Relaxed surfaces of LiNaGa2Te4 (I-4)

Miller indices refer to the conventional cell with roughly a = 6.7 Å, c = 11.4 Å. A slab's termination, or an adsorbate's site, needn't be the most stable one. Unless it was free, the lattice is the bulk crystal's, which may come from another functional.

A (101) slab (6 Ga, 3 Li, 3 Na and 12 Te atoms), relaxed in r2SCAN+rVV10 with the first 10 atoms held:
24
Lattice="6.7551 0 0 -3.3775 6.4985 0 0 0 31.2377" pbc="T T F"
Na 3.378 2.372 12.286
Te 1.613 0.114 13.181
Ga 0 4.743 13.728
Te 5.316 2.704 14.554
Ga 0 0.616 15.171
Te 1.765 5.117 15.641
Li 3.378 2.988 16.614
Te 1.439 1.028 17.309
Na 0 5.359 18.057
Te 4.99 3.102 18.952
Te 1.807 3.863 7.544
Te -1.67 6.151 8.583
Ga 2.95 1.891 8.656
Ga -0.069 4.218 9.322
Te 5.234 2.029 9.792
Li 3.372 6.334 10.834
Te 1.354 4.501 11.512
Ga -0.003 1.236 19.486
Te 1.98 5.648 20.392
Ga 3.476 3.537 21.085
Te 1.753 1.544 21.401
Li -0.589 5.414 21.586
Na 5.939 1.064 23.036
Te 4.701 3.888 23.277

A (101) slab (12 Ga, 6 Li, 6 Na and 24 Te atoms), relaxed in r2SCAN+rVV10 with the first 22 atoms held:
48
Lattice="7.3238 0 0 -1.0933 11.9877 0 0 0 32.1331" pbc="T T F"
Li 4.209 1.619 12.485
Li 0 7.613 12.485
Te 3.363 4.243 13.181
Te -0.845 10.237 13.181
Na 0.547 3.522 13.928
Na 3.662 9.516 13.928
Te 3.566 0.135 14.824
Te 6.682 6.129 14.824
Ga 4.209 5.426 15.371
Ga 0 11.419 15.371
Te -0.052 1.649 16.196
Te 3.063 7.643 16.196
Ga 4.755 1.335 16.814
Ga 0.547 7.329 16.814
Te 3.726 3.688 17.283
Te -0.482 9.681 17.283
Li 1.093 3.238 18.257
Li 4.209 9.232 18.257
Te 0.248 5.862 18.952
Te 3.363 11.856 18.952
Na 4.755 5.142 19.699
Na 0.547 11.135 19.699
Te 2.629 9.226 7.019
Na 0.799 11.536 7.481
Na 0.813 7.49 8.58
Te 2.408 4.433 9.079
Te 5.9 10.148 9.15
Ga 3.278 9.866 9.38
Te 3.256 0.16 10.303
Ga 0.24 3.986 10.334
Te 6.095 6.078 10.394
Ga -0.275 11.545 10.99
Ga 3.559 5.752 11.053
Te 2.59 8.145 11.396
Te 6.84 1.868 11.497
Te 0.311 1.738 20.523
Te 3.659 7.801 20.589
Ga 1.156 7.138 21.096
Ga 5.147 1.001 21.214
Ga 1.509 3.41 21.983
Te 0.02 9.296 22.016
Te 4.05 3.287 22.06
Ga 4.798 8.971 22.715
Te 0.587 5.477 23.103
Te 3.973 11.424 23.242
Li 5.028 5.672 23.354
Li 2.046 9.34 23.996
Te 4.141 7.74 24.825

A (101) slab (8 Ga, 4 Li, 4 Na and 16 Te atoms), relaxed in r2SCAN+rVV10 with the first 11 atoms held:
32
Lattice="6.7551 0 0 -3.3775 6.4985 0 0 0 37.0087" pbc="T T F"
Ga 0 0.616 15.171
Te 1.765 5.117 15.641
Li 3.378 2.988 16.614
Te 1.439 1.028 17.309
Na 0 5.359 18.057
Te 4.99 3.102 18.952
Ga 0 1.232 19.499
Te 1.938 5.692 20.325
Ga 3.378 3.604 20.942
Te 1.765 1.606 21.412
Li 0 5.975 22.385
Te 1.869 3.838 7.565
Te -1.63 6.098 8.599
Ga 2.988 1.84 8.651
Ga -0.015 4.176 9.337
Te 5.302 1.955 9.72
Li 3.379 6.263 10.839
Te 1.365 4.434 11.554
Na 3.501 2.326 12.212
Te 1.62 0.126 13.168
Ga -0.024 4.736 13.755
Te 5.294 2.698 14.58
Te -1.965 4.016 23.094
Na 0.044 1.878 23.837
Te 1.549 6.181 24.765
Ga 3.325 4.307 25.259
Te 1.937 2.226 26.207
Ga 3.412 0.103 26.905
Te -1.685 4.609 27.189
Li -0.654 1.967 27.347
Na 2.506 4.129 28.838
Te 4.659 0.458 29.082
